Relaxed structures from a DFT study of an adlayer of atomic P on Mo/N-terminated β-Mo2N(001)

They can include metastable forms and reference structures, such as a clean host or a free molecule. Learned potentials proposed many of the starting structures, and made any amorphous part.

A slab (Mo72N36P10), relaxed in rev-vdW-DF2 with the first 72 atoms held:
118
Lattice="12.0037 0 0 -3.0009 9.0027 0 0 0 27.5" pbc="T T F"
Mo 1.511 1.5 6
Mo 7.512 1.5 6
Mo -1.49 4.501 6
Mo 4.511 4.501 6
Mo 1.51 7.502 6
Mo 7.512 7.502 6
N 0.01 0 6.094
N 6.012 0 6.094
N 3.011 3.001 6.094
N 9.013 3.001 6.094
N 0.01 6.002 6.094
N 6.012 6.002 6.094
Mo 4.511 1.5 6.189
Mo 10.513 1.5 6.189
Mo 1.511 4.501 6.189
Mo 7.512 4.501 6.189
Mo -1.49 7.502 6.189
Mo 4.511 7.502 6.189
Mo 3.011 0 7.997
Mo 9.013 0 7.997
Mo 0.01 3.001 7.997
Mo 6.012 3.001 7.997
Mo 3.011 6.002 7.997
Mo 9.013 6.002 7.997
N 1.511 1.5 8.091
N 7.512 1.5 8.091
N -1.49 4.501 8.091
N 4.511 4.501 8.091
N 1.51 7.502 8.091
N 7.512 7.502 8.091
Mo 0.01 0 8.185
Mo 6.012 0 8.185
Mo 3.011 3.001 8.185
Mo 9.013 3.001 8.185
Mo 0.01 6.002 8.185
Mo 6.012 6.002 8.185
Mo 4.511 1.5 9.993
Mo 10.513 1.5 9.993
Mo 1.511 4.501 9.993
Mo 7.512 4.501 9.993
Mo -1.49 7.502 9.993
Mo 4.511 7.502 9.993
N 3.011 0 10.088
N 9.013 0 10.088
N 0.01 3.001 10.088
N 6.012 3.001 10.088
N 3.011 6.002 10.088
N 9.013 6.002 10.088
Mo 1.511 1.5 10.182
Mo 7.512 1.5 10.182
Mo -1.49 4.501 10.182
Mo 4.511 4.501 10.182
Mo 1.51 7.502 10.182
Mo 7.512 7.502 10.182
Mo 0.01 0 11.99
Mo 6.012 0 11.99
Mo 3.011 3.001 11.99
Mo 9.013 3.001 11.99
Mo 0.01 6.002 11.99
Mo 6.012 6.002 11.99
N 4.511 1.5 12.084
N 10.513 1.5 12.084
N 1.511 4.501 12.084
N 7.512 4.501 12.084
N -1.49 7.502 12.084
N 4.511 7.502 12.084
Mo 3.011 0 12.178
Mo 9.013 0 12.178
Mo 0.01 3.001 12.178
Mo 6.012 3.001 12.178
Mo 3.011 6.002 12.178
Mo 9.013 6.002 12.178
Mo 7.536 1.502 13.902
Mo -1.475 4.474 13.905
N 3.026 2.988 14.042
N 6.017 6.001 14.044
N 6.025 0.008 14.107
N 11.993 0 14.057
Mo 1.526 1.495 14.076
Mo 1.514 4.521 14.13
Mo 4.474 4.536 14.123
N 0.027 6.016 14.067
Mo 10.473 1.502 14.248
N 9.017 3.003 14.197
Mo 7.526 4.481 14.163
Mo 1.54 7.486 14.235
Mo 4.513 7.47 14.184
Mo 7.481 7.521 14.159
Mo -1.452 7.553 14.182
Mo 4.478 1.437 14.251
N 7.516 1.559 15.915
N -1.478 4.478 15.913
Mo 9.077 5.985 15.944
Mo 6.061 3.04 15.966
Mo 0.095 3.091 16.029
N 1.492 1.512 16.113
Mo 2.931 3.129 16.068
Mo 2.965 5.924 16.126
Mo 0.093 5.984 16.125
Mo 6.07 6.048 16.137
Mo 8.916 8.934 16.132
Mo 8.841 0.023 16.169
N 4.552 4.514 16.197
Mo -0.2 8.884 16.151
Mo 2.98 8.927 16.203
N 7.517 7.467 16.284
Mo 8.906 3.155 16.415
N 1.471 7.493 16.363
P 4.445 1.518 17.125
P 10.519 1.582 17.196
P 1.467 4.448 17.579
P 4.429 7.184 17.579
P -1.433 6.54 17.939
P 7.056 3.204 18.186
P 8.972 4.896 18.237
P -1.658 8.667 18.205
P 7.447 0.125 18.346
P 6.842 5.409 18.552

A slab (Mo72N36P10), relaxed in rev-vdW-DF2 with the first 72 atoms held:
118
Lattice="12.0037 0 0 -3.0009 9.0027 0 0 0 27.5" pbc="T T F"
Mo 1.511 1.5 6
Mo 7.512 1.5 6
Mo -1.49 4.501 6
Mo 4.511 4.501 6
Mo 1.51 7.502 6
Mo 7.512 7.502 6
N 0.01 0 6.094
N 6.012 0 6.094
N 3.011 3.001 6.094
N 9.013 3.001 6.094
N 0.01 6.002 6.094
N 6.012 6.002 6.094
Mo 4.511 1.5 6.189
Mo 10.513 1.5 6.189
Mo 1.511 4.501 6.189
Mo 7.512 4.501 6.189
Mo -1.49 7.502 6.189
Mo 4.511 7.502 6.189
Mo 3.011 0 7.997
Mo 9.013 0 7.997
Mo 0.01 3.001 7.997
Mo 6.012 3.001 7.997
Mo 3.011 6.002 7.997
Mo 9.013 6.002 7.997
N 1.511 1.5 8.091
N 7.512 1.5 8.091
N -1.49 4.501 8.091
N 4.511 4.501 8.091
N 1.51 7.502 8.091
N 7.512 7.502 8.091
Mo 0.01 0 8.185
Mo 6.012 0 8.185
Mo 3.011 3.001 8.185
Mo 9.013 3.001 8.185
Mo 0.01 6.002 8.185
Mo 6.012 6.002 8.185
Mo 4.511 1.5 9.993
Mo 10.513 1.5 9.993
Mo 1.511 4.501 9.993
Mo 7.512 4.501 9.993
Mo -1.49 7.502 9.993
Mo 4.511 7.502 9.993
N 3.011 0 10.088
N 9.013 0 10.088
N 0.01 3.001 10.088
N 6.012 3.001 10.088
N 3.011 6.002 10.088
N 9.013 6.002 10.088
Mo 1.511 1.5 10.182
Mo 7.512 1.5 10.182
Mo -1.49 4.501 10.182
Mo 4.511 4.501 10.182
Mo 1.51 7.502 10.182
Mo 7.512 7.502 10.182
Mo 0.01 0 11.99
Mo 6.012 0 11.99
Mo 3.011 3.001 11.99
Mo 9.013 3.001 11.99
Mo 0.01 6.002 11.99
Mo 6.012 6.002 11.99
N 4.511 1.5 12.084
N 10.513 1.5 12.084
N 1.511 4.501 12.084
N 7.512 4.501 12.084
N -1.49 7.502 12.084
N 4.511 7.502 12.084
Mo 3.011 0 12.178
Mo 9.013 0 12.178
Mo 0.01 3.001 12.178
Mo 6.012 3.001 12.178
Mo 3.011 6.002 12.178
Mo 9.013 6.002 12.178
Mo 1.512 1.498 13.97
Mo 7.513 1.5 13.97
N 0.01 6.001 14.023
N 6.012 6.002 14.023
N 5.987 0.021 14.079
N 11.99 0.021 14.079
N 3.036 2.979 14.078
N 9.038 2.979 14.08
Mo 4.497 4.5 14.137
Mo 10.5 4.5 14.136
Mo 1.525 7.503 14.135
Mo 7.527 7.503 14.137
Mo 1.522 4.506 14.152
Mo 7.524 4.506 14.152
Mo -1.5 7.498 14.152
Mo 4.501 7.498 14.152
Mo 4.513 1.502 14.353
Mo 10.515 1.501 14.353
N 1.513 1.502 15.972
N 7.514 1.502 15.973
Mo 3.012 6.003 16.028
Mo 9.015 6.001 16.027
Mo 0.011 6.002 16.062
Mo 6.013 6.003 16.063
Mo 0.194 3.112 16.185
Mo 2.895 3.144 16.228
Mo 6.195 3.113 16.186
Mo 8.895 3.143 16.231
N -1.47 4.504 16.223
N 4.533 4.505 16.224
N 1.493 7.501 16.223
N 7.495 7.5 16.224
Mo -2.872 8.862 16.228
Mo -0.171 8.892 16.186
Mo 3.133 8.861 16.231
Mo 5.832 8.892 16.186
P 4.514 1.501 17.048
P 10.515 1.501 17.05
P 1.538 4.903 17.653
P 7.541 4.903 17.656
P -1.516 7.103 17.653
P 4.486 7.104 17.654
P 1.5 0.065 18.388
P 7.504 0.067 18.39
P 1.525 2.936 18.387
P 7.524 2.935 18.388

A slab (Mo72N36P10), relaxed in rev-vdW-DF2 with the first 72 atoms held:
118
Lattice="12.0037 0 0 -3.0009 9.0027 0 0 0 27.5" pbc="T T F"
Mo 1.511 1.5 6
Mo 7.512 1.5 6
Mo -1.49 4.501 6
Mo 4.511 4.501 6
Mo 1.51 7.502 6
Mo 7.512 7.502 6
N 0.01 0 6.094
N 6.012 0 6.094
N 3.011 3.001 6.094
N 9.013 3.001 6.094
N 0.01 6.002 6.094
N 6.012 6.002 6.094
Mo 4.511 1.5 6.189
Mo 10.513 1.5 6.189
Mo 1.511 4.501 6.189
Mo 7.512 4.501 6.189
Mo -1.49 7.502 6.189
Mo 4.511 7.502 6.189
Mo 3.011 0 7.997
Mo 9.013 0 7.997
Mo 0.01 3.001 7.997
Mo 6.012 3.001 7.997
Mo 3.011 6.002 7.997
Mo 9.013 6.002 7.997
N 1.511 1.5 8.091
N 7.512 1.5 8.091
N -1.49 4.501 8.091
N 4.511 4.501 8.091
N 1.51 7.502 8.091
N 7.512 7.502 8.091
Mo 0.01 0 8.185
Mo 6.012 0 8.185
Mo 3.011 3.001 8.185
Mo 9.013 3.001 8.185
Mo 0.01 6.002 8.185
Mo 6.012 6.002 8.185
Mo 4.511 1.5 9.993
Mo 10.513 1.5 9.993
Mo 1.511 4.501 9.993
Mo 7.512 4.501 9.993
Mo -1.49 7.502 9.993
Mo 4.511 7.502 9.993
N 3.011 0 10.088
N 9.013 0 10.088
N 0.01 3.001 10.088
N 6.012 3.001 10.088
N 3.011 6.002 10.088
N 9.013 6.002 10.088
Mo 1.511 1.5 10.182
Mo 7.512 1.5 10.182
Mo -1.49 4.501 10.182
Mo 4.511 4.501 10.182
Mo 1.51 7.502 10.182
Mo 7.512 7.502 10.182
Mo 0.01 0 11.99
Mo 6.012 0 11.99
Mo 3.011 3.001 11.99
Mo 9.013 3.001 11.99
Mo 0.01 6.002 11.99
Mo 6.012 6.002 11.99
N 4.511 1.5 12.084
N 10.513 1.5 12.084
N 1.511 4.501 12.084
N 7.512 4.501 12.084
N -1.49 7.502 12.084
N 4.511 7.502 12.084
Mo 3.011 0 12.178
Mo 9.013 0 12.178
Mo 0.01 3.001 12.178
Mo 6.012 3.001 12.178
Mo 3.011 6.002 12.178
Mo 9.013 6.002 12.178
Mo 7.523 1.498 13.924
Mo -1.499 4.503 13.928
Mo 4.507 4.517 13.943
Mo 1.516 1.482 13.953
N 6.009 -0.001 14.074
N 3.01 3.001 14.137
N 0.014 6.007 14.073
N 6.017 6.014 14.067
N 9.002 8.992 14.066
Mo 4.446 1.503 14.167
Mo 10.464 1.517 14.174
N 9.011 3.002 14.164
Mo 1.569 4.497 14.171
Mo 7.566 4.494 14.175
Mo -1.485 7.493 14.185
Mo 1.513 7.501 14.219
Mo 4.495 7.508 14.193
Mo 7.515 7.499 14.192
N 7.499 1.556 15.948
Mo 0.032 3.005 15.941
Mo 5.987 2.994 15.947
N 1.521 1.532 15.984
N -1.479 4.444 15.952
N 4.505 4.471 15.97
Mo 3.023 0.123 16.095
Mo 8.984 0.141 16.138
Mo 2.998 5.865 16.101
Mo 9.051 5.865 16.137
Mo 0.098 6.048 16.111
Mo 6.095 6.072 16.1
Mo 8.935 8.935 16.098
Mo 2.92 8.969 16.112
N 1.516 7.5 16.307
N 7.516 7.502 16.31
Mo 3.002 3.015 16.456
Mo 9.011 3 16.485
P -1.462 7.526 17.302
P 4.489 7.492 17.29
P 4.715 1.534 17.568
P 10.803 1.509 17.588
P 1.261 4.473 17.585
P 7.203 4.481 17.594
P 8.868 1.325 18.413
P 9.144 4.667 18.408
P 2.906 1.921 18.708
P 3.13 4.231 18.665

A slab (Mo72N36P14), relaxed in rev-vdW-DF2 with the first 72 atoms held:
122
Lattice="12.0037 0 0 -3.0009 9.0027 0 0 0 27.5" pbc="T T F"
Mo 1.511 1.5 6
Mo 7.512 1.5 6
Mo -1.49 4.501 6
Mo 4.511 4.501 6
Mo 1.51 7.502 6
Mo 7.512 7.502 6
N 0.01 0 6.094
N 6.012 0 6.094
N 3.011 3.001 6.094
N 9.013 3.001 6.094
N 0.01 6.002 6.094
N 6.012 6.002 6.094
Mo 4.511 1.5 6.189
Mo 10.513 1.5 6.189
Mo 1.511 4.501 6.189
Mo 7.512 4.501 6.189
Mo -1.49 7.502 6.189
Mo 4.511 7.502 6.189
Mo 3.011 0 7.997
Mo 9.013 0 7.997
Mo 0.01 3.001 7.997
Mo 6.012 3.001 7.997
Mo 3.011 6.002 7.997
Mo 9.013 6.002 7.997
N 1.511 1.5 8.091
N 7.512 1.5 8.091
N -1.49 4.501 8.091
N 4.511 4.501 8.091
N 1.51 7.502 8.091
N 7.512 7.502 8.091
Mo 0.01 0 8.185
Mo 6.012 0 8.185
Mo 3.011 3.001 8.185
Mo 9.013 3.001 8.185
Mo 0.01 6.002 8.185
Mo 6.012 6.002 8.185
Mo 4.511 1.5 9.993
Mo 10.513 1.5 9.993
Mo 1.511 4.501 9.993
Mo 7.512 4.501 9.993
Mo -1.49 7.502 9.993
Mo 4.511 7.502 9.993
N 3.011 0 10.088
N 9.013 0 10.088
N 0.01 3.001 10.088
N 6.012 3.001 10.088
N 3.011 6.002 10.088
N 9.013 6.002 10.088
Mo 1.511 1.5 10.182
Mo 7.512 1.5 10.182
Mo -1.49 4.501 10.182
Mo 4.511 4.501 10.182
Mo 1.51 7.502 10.182
Mo 7.512 7.502 10.182
Mo 0.01 0 11.99
Mo 6.012 0 11.99
Mo 3.011 3.001 11.99
Mo 9.013 3.001 11.99
Mo 0.01 6.002 11.99
Mo 6.012 6.002 11.99
N 4.511 1.5 12.084
N 10.513 1.5 12.084
N 1.511 4.501 12.084
N 7.512 4.501 12.084
N -1.49 7.502 12.084
N 4.511 7.502 12.084
Mo 3.011 0 12.178
Mo 9.013 0 12.178
Mo 0.01 3.001 12.178
Mo 6.012 3.001 12.178
Mo 3.011 6.002 12.178
Mo 9.013 6.002 12.178
N 6.021 0.008 14.04
N 0.012 5.991 14.039
Mo 7.476 7.531 13.984
N -2.99 8.992 14.022
Mo 4.519 1.542 14.145
N 3.006 3.001 14.072
N 9.011 2.995 14.071
N 6.009 5.99 14.054
Mo -1.422 7.545 14.142
Mo 1.493 7.492 14.139
Mo 1.525 1.487 14.2
Mo 7.537 1.502 14.219
Mo 10.508 1.509 14.188
Mo -1.483 4.492 14.166
Mo 1.513 4.486 14.158
Mo 4.518 4.503 14.195
Mo 7.508 4.489 14.209
Mo 4.544 7.537 14.153
Mo 0.099 0.055 16.048
N 7.602 7.491 16.001
Mo 3.055 0.016 16.07
Mo 6.043 0.05 16.091
Mo 6.068 8.917 16.143
Mo -0.023 2.994 16.195
Mo 5.964 2.975 16.173
N -1.483 4.479 16.225
Mo -0.017 6.032 16.177
Mo 3.009 5.968 16.165
Mo 6.017 6.016 16.156
Mo 9.044 5.981 16.221
N 1.52 7.508 16.199
N 1.562 1.525 16.293
N 7.523 1.49 16.333
Mo 3.032 3.015 16.28
Mo 9 2.972 16.276
N 4.529 4.511 16.269
P 10.609 1.356 17.433
P 1.442 4.568 17.422
P -1.417 7.656 17.447
P 4.579 1.351 17.523
P 7.404 4.537 17.485
P 4.26 7.561 17.518
P 6.155 7.454 18.347
P -0.459 2.697 18.832
P 5.606 2.844 18.768
P 9.354 3.332 18.817
P 3.393 3.355 18.82
P 2.806 5.553 18.791
P 9.293 5.59 18.757
P -0.501 6.292 18.815

A slab (Mo72N36P14), relaxed in rev-vdW-DF2 with the first 72 atoms held:
122
Lattice="12.0037 0 0 -3.0009 9.0027 0 0 0 27.5" pbc="T T F"
Mo 1.511 1.5 6
Mo 7.512 1.5 6
Mo -1.49 4.501 6
Mo 4.511 4.501 6
Mo 1.51 7.502 6
Mo 7.512 7.502 6
N 0.01 0 6.094
N 6.012 0 6.094
N 3.011 3.001 6.094
N 9.013 3.001 6.094
N 0.01 6.002 6.094
N 6.012 6.002 6.094
Mo 4.511 1.5 6.189
Mo 10.513 1.5 6.189
Mo 1.511 4.501 6.189
Mo 7.512 4.501 6.189
Mo -1.49 7.502 6.189
Mo 4.511 7.502 6.189
Mo 3.011 0 7.997
Mo 9.013 0 7.997
Mo 0.01 3.001 7.997
Mo 6.012 3.001 7.997
Mo 3.011 6.002 7.997
Mo 9.013 6.002 7.997
N 1.511 1.5 8.091
N 7.512 1.5 8.091
N -1.49 4.501 8.091
N 4.511 4.501 8.091
N 1.51 7.502 8.091
N 7.512 7.502 8.091
Mo 0.01 0 8.185
Mo 6.012 0 8.185
Mo 3.011 3.001 8.185
Mo 9.013 3.001 8.185
Mo 0.01 6.002 8.185
Mo 6.012 6.002 8.185
Mo 4.511 1.5 9.993
Mo 10.513 1.5 9.993
Mo 1.511 4.501 9.993
Mo 7.512 4.501 9.993
Mo -1.49 7.502 9.993
Mo 4.511 7.502 9.993
N 3.011 0 10.088
N 9.013 0 10.088
N 0.01 3.001 10.088
N 6.012 3.001 10.088
N 3.011 6.002 10.088
N 9.013 6.002 10.088
Mo 1.511 1.5 10.182
Mo 7.512 1.5 10.182
Mo -1.49 4.501 10.182
Mo 4.511 4.501 10.182
Mo 1.51 7.502 10.182
Mo 7.512 7.502 10.182
Mo 0.01 0 11.99
Mo 6.012 0 11.99
Mo 3.011 3.001 11.99
Mo 9.013 3.001 11.99
Mo 0.01 6.002 11.99
Mo 6.012 6.002 11.99
N 4.511 1.5 12.084
N 10.513 1.5 12.084
N 1.511 4.501 12.084
N 7.512 4.501 12.084
N -1.49 7.502 12.084
N 4.511 7.502 12.084
Mo 3.011 0 12.178
Mo 9.013 0 12.178
Mo 0.01 3.001 12.178
Mo 6.012 3.001 12.178
Mo 3.011 6.002 12.178
Mo 9.013 6.002 12.178
N 0.016 0.006 14.035
N 6.018 0.006 14.035
N -0.001 5.99 14.047
N 6.001 5.99 14.047
Mo 1.494 7.511 13.985
Mo 7.496 7.511 13.985
N 3.002 2.998 14.076
N 9.003 2.998 14.076
Mo -1.439 7.56 14.145
Mo 4.563 7.56 14.145
Mo 1.532 1.494 14.239
Mo 4.519 1.532 14.179
Mo 7.534 1.494 14.239
Mo 10.521 1.533 14.179
Mo -1.465 4.473 14.204
Mo 1.475 4.464 14.179
Mo 4.537 4.473 14.204
Mo 7.477 4.464 14.179
N 1.582 7.49 15.997
N 7.584 7.491 15.997
Mo 0.101 0.092 16.073
Mo 6.103 0.092 16.073
Mo -0.019 6.035 16.148
Mo 3 5.953 16.146
Mo 5.983 6.035 16.148
Mo 9.002 5.954 16.146
Mo 0.074 8.909 16.148
Mo 6.075 8.909 16.148
Mo -0.017 2.988 16.2
Mo 5.985 2.988 16.2
Mo 2.987 3.022 16.29
Mo 8.988 3.023 16.29
N -1.48 4.488 16.27
N 4.522 4.488 16.27
N 1.564 1.508 16.357
N 7.565 1.508 16.356
P 4.595 1.371 17.448
P 10.597 1.371 17.448
P 1.426 4.621 17.434
P 7.427 4.621 17.434
P -1.769 7.547 17.501
P 4.234 7.547 17.501
P 0.118 7.457 18.345
P 6.121 7.457 18.345
P -0.479 2.752 18.834
P 5.523 2.751 18.834
P 3.337 3.314 18.831
P 9.338 3.314 18.831
P 2.834 5.527 18.806
P 8.836 5.526 18.806

A slab (Mo72N36P14), relaxed in rev-vdW-DF2 with the first 72 atoms held:
122
Lattice="12.0037 0 0 -3.0009 9.0027 0 0 0 27.5" pbc="T T F"
Mo 1.511 1.5 6
Mo 7.512 1.5 6
Mo -1.49 4.501 6
Mo 4.511 4.501 6
Mo 1.51 7.502 6
Mo 7.512 7.502 6
N 0.01 0 6.094
N 6.012 0 6.094
N 3.011 3.001 6.094
N 9.013 3.001 6.094
N 0.01 6.002 6.094
N 6.012 6.002 6.094
Mo 4.511 1.5 6.189
Mo 10.513 1.5 6.189
Mo 1.511 4.501 6.189
Mo 7.512 4.501 6.189
Mo -1.49 7.502 6.189
Mo 4.511 7.502 6.189
Mo 3.011 0 7.997
Mo 9.013 0 7.997
Mo 0.01 3.001 7.997
Mo 6.012 3.001 7.997
Mo 3.011 6.002 7.997
Mo 9.013 6.002 7.997
N 1.511 1.5 8.091
N 7.512 1.5 8.091
N -1.49 4.501 8.091
N 4.511 4.501 8.091
N 1.51 7.502 8.091
N 7.512 7.502 8.091
Mo 0.01 0 8.185
Mo 6.012 0 8.185
Mo 3.011 3.001 8.185
Mo 9.013 3.001 8.185
Mo 0.01 6.002 8.185
Mo 6.012 6.002 8.185
Mo 4.511 1.5 9.993
Mo 10.513 1.5 9.993
Mo 1.511 4.501 9.993
Mo 7.512 4.501 9.993
Mo -1.49 7.502 9.993
Mo 4.511 7.502 9.993
N 3.011 0 10.088
N 9.013 0 10.088
N 0.01 3.001 10.088
N 6.012 3.001 10.088
N 3.011 6.002 10.088
N 9.013 6.002 10.088
Mo 1.511 1.5 10.182
Mo 7.512 1.5 10.182
Mo -1.49 4.501 10.182
Mo 4.511 4.501 10.182
Mo 1.51 7.502 10.182
Mo 7.512 7.502 10.182
Mo 0.01 0 11.99
Mo 6.012 0 11.99
Mo 3.011 3.001 11.99
Mo 9.013 3.001 11.99
Mo 0.01 6.002 11.99
Mo 6.012 6.002 11.99
N 4.511 1.5 12.084
N 10.513 1.5 12.084
N 1.511 4.501 12.084
N 7.512 4.501 12.084
N -1.49 7.502 12.084
N 4.511 7.502 12.084
Mo 3.011 0 12.178
Mo 9.013 0 12.178
Mo 0.01 3.001 12.178
Mo 6.012 3.001 12.178
Mo 3.011 6.002 12.178
Mo 9.013 6.002 12.178
Mo 1.51 7.499 13.931
Mo 7.512 7.5 13.932
N 5.99 0.013 14.052
N 11.992 0.014 14.052
N 2.992 3.01 14.074
N 8.994 3.01 14.074
N -0.012 6.012 14.076
N 5.99 6.012 14.076
Mo -1.482 7.54 14.138
Mo 4.52 7.54 14.138
Mo 1.485 1.496 14.224
Mo 4.514 1.533 14.177
Mo 7.487 1.496 14.225
Mo 10.516 1.533 14.177
Mo -1.471 4.479 14.213
Mo 1.459 4.493 14.175
Mo 4.531 4.479 14.213
Mo 7.461 4.493 14.175
N 1.566 7.51 15.944
N 7.567 7.51 15.945
Mo 3.032 6.047 15.982
Mo 9.034 6.048 15.982
Mo 0.02 8.87 16.107
Mo 6.021 8.87 16.108
Mo 0.125 0.088 16.162
Mo 6.127 0.088 16.162
Mo 3.01 3.052 16.217
Mo 9.012 3.052 16.217
Mo -0.046 6.017 16.177
Mo 5.955 6.017 16.177
N 1.594 1.525 16.293
N 7.596 1.525 16.293
Mo 0.059 3.014 16.252
Mo 6.061 3.014 16.252
N -1.479 4.509 16.322
N 4.523 4.509 16.322
P 4.44 1.394 17.349
P 10.442 1.394 17.349
P 1.615 4.695 17.394
P 7.617 4.695 17.394
P -1.819 7.424 17.56
P 4.182 7.424 17.56
P 0.108 7.524 18.337
P 6.109 7.523 18.337
P -0.2 0.612 18.829
P 5.801 0.612 18.829
P 0.31 2.81 18.802
P 6.312 2.81 18.802
P 2.494 3.386 18.853
P 8.496 3.386 18.853

A slab (Mo72N36P18), relaxed in rev-vdW-DF2 with the first 72 atoms held:
126
Lattice="12.0037 0 0 -3.0009 9.0027 0 0 0 27.5" pbc="T T F"
Mo 1.511 1.5 6
Mo 7.512 1.5 6
Mo -1.49 4.501 6
Mo 4.511 4.501 6
Mo 1.51 7.502 6
Mo 7.512 7.502 6
N 0.01 0 6.094
N 6.012 0 6.094
N 3.011 3.001 6.094
N 9.013 3.001 6.094
N 0.01 6.002 6.094
N 6.012 6.002 6.094
Mo 4.511 1.5 6.189
Mo 10.513 1.5 6.189
Mo 1.511 4.501 6.189
Mo 7.512 4.501 6.189
Mo -1.49 7.502 6.189
Mo 4.511 7.502 6.189
Mo 3.011 0 7.997
Mo 9.013 0 7.997
Mo 0.01 3.001 7.997
Mo 6.012 3.001 7.997
Mo 3.011 6.002 7.997
Mo 9.013 6.002 7.997
N 1.511 1.5 8.091
N 7.512 1.5 8.091
N -1.49 4.501 8.091
N 4.511 4.501 8.091
N 1.51 7.502 8.091
N 7.512 7.502 8.091
Mo 0.01 0 8.185
Mo 6.012 0 8.185
Mo 3.011 3.001 8.185
Mo 9.013 3.001 8.185
Mo 0.01 6.002 8.185
Mo 6.012 6.002 8.185
Mo 4.511 1.5 9.993
Mo 10.513 1.5 9.993
Mo 1.511 4.501 9.993
Mo 7.512 4.501 9.993
Mo -1.49 7.502 9.993
Mo 4.511 7.502 9.993
N 3.011 0 10.088
N 9.013 0 10.088
N 0.01 3.001 10.088
N 6.012 3.001 10.088
N 3.011 6.002 10.088
N 9.013 6.002 10.088
Mo 1.511 1.5 10.182
Mo 7.512 1.5 10.182
Mo -1.49 4.501 10.182
Mo 4.511 4.501 10.182
Mo 1.51 7.502 10.182
Mo 7.512 7.502 10.182
Mo 0.01 0 11.99
Mo 6.012 0 11.99
Mo 3.011 3.001 11.99
Mo 9.013 3.001 11.99
Mo 0.01 6.002 11.99
Mo 6.012 6.002 11.99
N 4.511 1.5 12.084
N 10.513 1.5 12.084
N 1.511 4.501 12.084
N 7.512 4.501 12.084
N -1.49 7.502 12.084
N 4.511 7.502 12.084
Mo 3.011 0 12.178
Mo 9.013 0 12.178
Mo 0.01 3.001 12.178
Mo 6.012 3.001 12.178
Mo 3.011 6.002 12.178
Mo 9.013 6.002 12.178
N -0.004 6 14.011
N 5.998 6 14.011
N 0.011 0.004 14.051
N 6.012 0.004 14.051
N 2.997 2.991 14.07
N 8.998 2.991 14.07
Mo -1.472 4.484 14.063
Mo 4.529 4.485 14.063
Mo 1.472 7.502 14.119
Mo 7.474 7.502 14.12
Mo -1.456 7.576 14.142
Mo 4.547 7.576 14.142
Mo 4.526 1.517 14.177
Mo 10.528 1.517 14.178
Mo 1.507 4.48 14.159
Mo 7.508 4.479 14.16
Mo 1.529 1.491 14.254
Mo 7.531 1.491 14.254
N -1.486 4.529 16.117
N 4.516 4.529 16.117
Mo 3.033 5.989 16.133
Mo 9.034 5.988 16.133
Mo 0.066 6.066 16.124
Mo 6.068 6.066 16.125
Mo 3.07 -0.001 16.248
Mo 9.072 -0.001 16.248
Mo 0.02 0.093 16.184
Mo 6.022 0.092 16.185
Mo -0.043 3.049 16.173
Mo 2.972 3.004 16.238
Mo 5.958 3.048 16.174
Mo 8.974 3.003 16.238
N 1.563 7.528 16.179
N 7.566 7.529 16.179
N 1.532 1.519 16.376
N 7.534 1.519 16.377
P 1.451 4.59 17.386
P 7.453 4.59 17.386
P -1.535 7.461 17.387
P 4.467 7.461 17.39
P 4.632 1.52 17.518
P 10.634 1.521 17.518
P 2.845 5.613 18.708
P 8.847 5.614 18.709
P -0.126 6.436 18.708
P 5.879 6.435 18.707
P -0.374 3.14 18.751
P 5.626 3.139 18.752
P 3.38 3.389 18.791
P 9.383 3.39 18.791
P 0.463 8.663 18.797
P 6.466 8.663 18.797
P 2.715 8.93 18.773
P 8.719 8.931 18.773
